Relaxed structures: P6/mmm TiB2(0001) on F-43m GaP(110)

8 cells of TiB2(0001) on 3 of GaP(110), with [1-100] along [001]; the film is strained by +3.7% and −4.8% in the plane and +0.5% along its normal. The learned potential PET-MAD placed the film on the substrate, for up to three pairs of terminations. DFT then relaxed up to 6 Å on each side of the interface, with the rest of the substrate held and the rest of the film rigid, and the same atoms of each slab alone.

The interface (64 B, 30 Ga, 30 P and 32 Ti atoms), relaxed in r2SCAN+rVV10:
156
Lattice="0 5.4344 0 -11.5282 0 0 0 0 44.8" pbc="T T F"
P -7.692 1.202 7.02
P -3.849 1.202 7.02
P -0.006 1.202 7.02
Ga -9.613 2.338 7.62
Ga -5.77 2.338 7.62
Ga -1.927 2.338 7.62
Ga -7.686 0.001 9.07
Ga -3.843 0.001 9.07
Ga -0.001 0.001 9.07
P -9.609 4.078 9.156
P -5.766 4.078 9.156
P -1.923 4.078 9.156
P -7.686 1.336 11.047
P -3.843 1.336 11.047
P -0.001 1.336 11.047
Ga -9.606 2.704 11.084
Ga -5.763 2.704 11.084
Ga -1.92 2.704 11.084
Ga -7.685 0 12.983
Ga -3.843 0 12.983
Ga 0 0 12.983
P -9.607 4.076 12.983
P -5.764 4.076 12.983
P -1.921 4.076 12.983
P -7.685 1.359 14.905
P -3.843 1.359 14.905
P 0 1.359 14.905
Ga -9.607 2.717 14.905
Ga -5.764 2.717 14.905
Ga -1.921 2.717 14.905
Ga -7.685 0 16.826
Ga -3.843 0 16.826
Ga 0 0 16.826
P -9.607 4.076 16.826
P -5.764 4.076 16.826
P -1.921 4.076 16.826
P -7.685 1.359 18.747
P -3.843 1.359 18.747
P 0 1.359 18.747
Ga -9.607 2.717 18.747
Ga -5.764 2.717 18.747
Ga -1.921 2.717 18.747
Ga -7.695 5.402 20.636
Ga -3.832 5.401 20.635
Ga 0.001 5.425 20.639
P -9.613 4.074 20.676
P -5.763 4.053 20.72
P -1.914 4.073 20.677
P -7.727 1.324 22.527
P -3.799 1.321 22.528
P -11.526 1.433 22.48
Ga -5.762 2.617 22.616
Ga -9.599 2.778 22.652
Ga -1.927 2.775 22.651
Ga -11.525 0.47 24.538
Ga -7.727 0.368 24.634
Ga -3.8 0.36 24.633
P -9.698 3.812 24.809
P -1.825 3.806 24.81
P -5.758 3.143 24.898
Ti -10.07 2.068 26.667
Ti -7.204 2.075 26.684
Ti -4.308 2.075 26.683
Ti -1.442 2.067 26.668
Ti -11.521 4.679 26.65
Ti -5.756 4.787 26.663
Ti -8.639 4.791 26.757
Ti -2.873 4.792 26.757
B -10.088 0.225 28.233
B -1.424 0.225 28.233
B -11.52 1.138 28.24
B -8.645 1.156 28.25
B -5.756 1.172 28.227
B -2.868 1.157 28.25
B -11.52 2.929 28.23
B -8.64 2.953 28.248
B -2.872 2.953 28.248
B -7.192 3.882 28.24
B -4.32 3.883 28.24
B -7.193 0.253 28.256
B -4.319 0.254 28.256
B -5.756 2.966 28.252
B -10.084 3.856 28.261
B -1.428 3.856 28.261
Ti -10.082 2.046 29.864
Ti -1.43 2.046 29.864
Ti -7.197 2.057 29.862
Ti -4.315 2.057 29.862
Ti -11.52 4.764 29.864
Ti -8.639 4.769 29.868
Ti -5.756 4.775 29.866
Ti -2.873 4.769 29.868
B -10.079 0.234 31.481
B -7.197 0.234 31.481
B -4.315 0.234 31.481
B -1.433 0.234 31.481
B -11.52 1.15 31.482
B -8.638 1.15 31.482
B -5.756 1.15 31.482
B -2.874 1.15 31.482
B -11.52 2.952 31.481
B -8.638 2.952 31.481
B -5.756 2.952 31.481
B -2.874 2.952 31.481
B -10.079 3.867 31.482
B -7.197 3.867 31.482
B -4.315 3.867 31.482
B -1.433 3.867 31.482
Ti -10.079 2.051 33.099
Ti -7.197 2.051 33.099
Ti -4.315 2.051 33.099
Ti -1.433 2.051 33.099
Ti -11.52 4.768 33.099
Ti -8.638 4.768 33.099
Ti -5.756 4.768 33.099
Ti -2.874 4.768 33.099
B -10.08 0.234 34.708
B -7.198 0.234 34.708
B -4.316 0.234 34.708
B -1.434 0.234 34.708
B -11.521 1.149 34.707
B -8.639 1.149 34.707
B -5.757 1.149 34.707
B -2.875 1.149 34.707
B -11.521 2.951 34.708
B -8.639 2.951 34.708
B -5.757 2.951 34.708
B -2.875 2.951 34.708
B -10.08 3.867 34.707
B -7.198 3.867 34.707
B -4.316 3.867 34.707
B -1.434 3.867 34.707
Ti -10.081 2.049 36.346
Ti -7.199 2.049 36.346
Ti -4.317 2.049 36.346
Ti -1.435 2.049 36.346
Ti -11.522 4.766 36.346
Ti -8.64 4.766 36.346
Ti -5.758 4.766 36.346
Ti -2.876 4.766 36.346
B -10.083 0.237 37.864
B -7.201 0.237 37.864
B -4.319 0.237 37.864
B -1.437 0.237 37.864
B -11.522 1.144 37.863
B -8.64 1.144 37.863
B -5.758 1.144 37.863
B -2.876 1.144 37.863
B -11.524 2.954 37.864
B -8.642 2.954 37.864
B -5.76 2.954 37.864
B -2.878 2.954 37.864
B -10.082 3.861 37.863
B -7.199 3.861 37.863
B -4.317 3.861 37.863
B -1.435 3.861 37.863

The strained slab of P6/mmm TiB2(0001) alone (64 B and 32 Ti atoms), relaxed in r2SCAN+rVV10:
96
Lattice="0 5.4344 0 -11.5282 0 0 0 0 25.6" pbc="T T F"
Ti -10.074 1.985 7.24
Ti -7.192 1.985 7.24
Ti -4.31 1.985 7.24
Ti -1.428 1.985 7.24
Ti -11.515 4.702 7.24
Ti -8.633 4.702 7.24
Ti -5.751 4.702 7.24
Ti -2.869 4.702 7.24
B -10.075 0.167 8.779
B -7.192 0.167 8.779
B -4.311 0.167 8.779
B -1.428 0.167 8.779
B -11.516 1.085 8.779
B -8.633 1.085 8.779
B -5.751 1.085 8.779
B -2.869 1.085 8.779
B -11.515 2.884 8.779
B -8.633 2.884 8.779
B -5.752 2.884 8.779
B -2.869 2.884 8.779
B -10.074 3.803 8.779
B -7.192 3.803 8.779
B -4.31 3.803 8.779
B -1.428 3.803 8.779
Ti -10.074 1.985 10.405
Ti -7.192 1.985 10.405
Ti -4.31 1.985 10.405
Ti -1.428 1.985 10.405
Ti -11.515 4.702 10.405
Ti -8.633 4.702 10.405
Ti -5.751 4.702 10.405
Ti -2.869 4.702 10.405
B -10.074 0.168 12.018
B -7.192 0.168 12.018
B -4.31 0.168 12.018
B -1.428 0.168 12.018
B -11.515 1.084 12.019
B -8.633 1.084 12.019
B -5.751 1.084 12.019
B -2.869 1.084 12.019
B -11.515 2.886 12.018
B -8.633 2.886 12.018
B -5.751 2.886 12.018
B -2.869 2.886 12.018
B -10.074 3.801 12.019
B -7.192 3.801 12.019
B -4.31 3.801 12.019
B -1.428 3.801 12.019
Ti -10.074 1.985 13.636
Ti -7.192 1.985 13.636
Ti -4.31 1.985 13.636
Ti -1.428 1.985 13.636
Ti -11.515 4.702 13.636
Ti -8.633 4.702 13.636
Ti -5.751 4.702 13.636
Ti -2.869 4.702 13.636
B -10.075 0.168 15.245
B -7.193 0.168 15.245
B -4.311 0.168 15.245
B -1.429 0.168 15.245
B -11.516 1.083 15.244
B -8.634 1.083 15.244
B -5.752 1.083 15.244
B -2.87 1.083 15.244
B -11.516 2.885 15.245
B -8.634 2.885 15.245
B -5.752 2.885 15.245
B -2.87 2.885 15.245
B -10.075 3.8 15.244
B -7.193 3.8 15.244
B -4.311 3.8 15.244
B -1.429 3.8 15.244
Ti -10.076 1.982 16.884
Ti -7.194 1.982 16.884
Ti -4.312 1.982 16.884
Ti -1.43 1.982 16.884
Ti -11.517 4.699 16.884
Ti -8.635 4.699 16.884
Ti -5.753 4.699 16.884
Ti -2.871 4.699 16.884
B -10.078 0.171 18.401
B -7.196 0.171 18.401
B -4.314 0.171 18.401
B -1.432 0.171 18.401
B -11.518 1.077 18.4
B -8.636 1.077 18.4
B -5.754 1.077 18.4
B -2.872 1.077 18.4
B -11.519 2.888 18.401
B -8.637 2.888 18.401
B -5.755 2.888 18.401
B -2.873 2.888 18.401
B -10.077 3.795 18.4
B -7.195 3.795 18.4
B -4.313 3.795 18.4
B -1.431 3.795 18.4
